Relaxed structures from a DFT study of a free-standing (011) film of 8 cation layers cut from monoclinic (P21/c) Hf0.5Zr0.5O2; Hf and Zr in alternate planes, with 2 × (O replaced by 2 F) on each face per 38 Å² cell

They can include metastable forms, forms that only their symmetry keeps from distorting, and reference structures, such as a clean host or a free molecule. Many lattices were held, and may come from another functional. Learned potentials proposed many of the starting structures, and made any amorphous part.

A film (8 F, 8 Hf, 28 O and 8 Zr atoms), relaxed in r2SCAN+rVV10:
52
Lattice="5.1073 0 0 0.8419 7.3607 0 0 0 30.5" pbc="T T F"
F 2.566 4.377 6.989
F 1.469 1.184 7.155
F 3.493 0.077 8.563
F 0.59 3.025 8.763
Zr 2.237 4.502 8.841
Hf 1.733 1.012 9.021
O 1.633 6.459 9.022
O 2.937 2.622 9.588
O 3.977 4.965 9.715
Zr 5.146 6.547 10.351
O 0.213 1.186 10.544
Hf 4.608 3.161 10.68
O 1.077 4.612 10.808
O 2.58 0.196 10.909
O 3.45 3.705 12.218
O 5.761 6.597 12.389
Zr 1.393 0.715 12.458
O 0.679 2.741 12.564
Hf 1.754 4.694 12.814
O 2.969 6.242 13.351
O 3.082 1.259 13.487
Zr 4.251 2.827 14.064
O 5.308 4.799 14.288
Hf 4.667 6.824 14.351
O 0.285 0.929 14.473
O 2.51 3.801 14.605
O 3.487 7.353 15.915
O 4.897 2.869 16.098
Zr 1.358 4.343 16.196
O 5.82 6.392 16.254
Hf 0.926 0.981 16.487
O 2.122 2.521 17.051
O 3.073 4.896 17.191
Zr 4.264 6.474 17.731
O 4.498 1.092 17.977
Hf 3.79 3.093 18.094
O 5.368 4.556 18.183
O 1.705 0.095 18.3
O 2.588 3.6 19.626
O 4.944 6.547 19.753
Zr 0.577 0.654 19.866
O 4.966 2.641 20.003
Hf 0.88 4.612 20.195
O 2.068 6.172 20.8
O 2.255 1.167 20.959
O 4.405 4.721 21.528
Zr 3.453 2.805 21.556
Hf 3.792 6.66 21.668
F 4.581 0.745 21.813
F 1.651 3.726 21.969
F 3.7 2.646 23.423
F 3.42 6.774 23.511

A film (8 F, 8 Hf, 28 O and 8 Zr atoms), relaxed in r2SCAN+rVV10:
52
Lattice="5.1073 0 0 0.8419 7.3607 0 0 0 30.5" pbc="T T F"
F 2.732 4.443 7.001
F 1.337 1.02 7.08
F 3.369 0.055 8.55
Zr 2.158 4.548 8.794
O 0.832 2.975 8.935
Hf 1.577 0.997 8.953
O 1.489 6.464 8.97
F 3.174 2.522 9.397
O 3.881 4.926 9.792
Zr 5.042 6.561 10.371
O 5.222 1.125 10.582
Hf 4.769 3.179 10.66
O 1.077 4.695 10.847
O 2.512 0.289 10.859
O 3.426 3.631 12.17
O 5.723 6.605 12.412
Zr 1.353 0.7 12.454
O 0.699 2.742 12.532
Hf 1.776 4.692 12.817
O 2.988 6.234 13.286
O 3.041 1.248 13.51
Zr 4.226 2.816 14.025
O 5.306 4.782 14.272
Hf 4.657 6.816 14.344
O 0.265 0.926 14.459
O 2.524 3.82 14.603
O 3.447 7.316 15.9
O 4.874 2.858 16.08
Zr 1.33 4.328 16.184
O 5.793 6.381 16.239
Hf 0.901 0.971 16.477
O 2.104 2.505 17.024
O 3.037 4.883 17.196
Zr 4.234 6.459 17.716
O 4.472 1.077 17.96
Hf 3.765 3.08 18.079
O 5.343 4.541 18.167
O 1.683 0.092 18.29
O 2.556 3.574 19.611
O 4.917 6.532 19.739
Zr 0.548 0.639 19.854
O 4.937 2.625 19.988
Hf 0.852 4.596 20.181
O 2.042 6.154 20.783
O 2.223 1.15 20.953
Zr 3.424 2.79 21.541
O 4.377 4.705 21.511
Hf 3.765 6.643 21.655
F 4.552 0.73 21.801
F 1.623 3.713 21.955
F 3.664 2.635 23.409
F 3.394 6.751 23.499
